Relaxed crystal structures

KScCl2F2 (P4/mmm), relaxed in r2SCAN:
{"group": "P4/mmm", "cell": {"a": 4.026, "c": 8.349}, "sites": [["K", "1a", 0, 0, 0], ["Sc", "1d", 0.5, 0.5, 0.5], ["Cl", "2h", 0.5, 0.5, 0.2007], ["F", "2e", 0, 0.5, 0.5]]}

KScF4 (P4/mmm), relaxed in r2SCAN:
{"group": "P4/mmm", "cell": {"a": 4.013, "c": 6.618}, "sites": [["K", "1a", 0, 0, 0], ["Sc", "1d", 0.5, 0.5, 0.5], ["F", "2h", 0.5, 0.5, 0.2001], ["F", "2e", 0, 0.5, 0.5]]}

KScF4 (Amm2), relaxed in r2SCAN:
{"group": "Amm2", "cell": {"a": 4.037, "b": 4.074, "c": 12.64}, "sites": [["K", "2b", 0.5, 0, 0.705], ["Sc", "2a", 0, 0, -0.0033], ["F", "2a", 0, 0, 0.1548], ["F", "2a", 0, 0, 0.8423], ["F", "2a", 0, 0, 0.508], ["F", "2b", 0.5, 0, 0.0054]]}
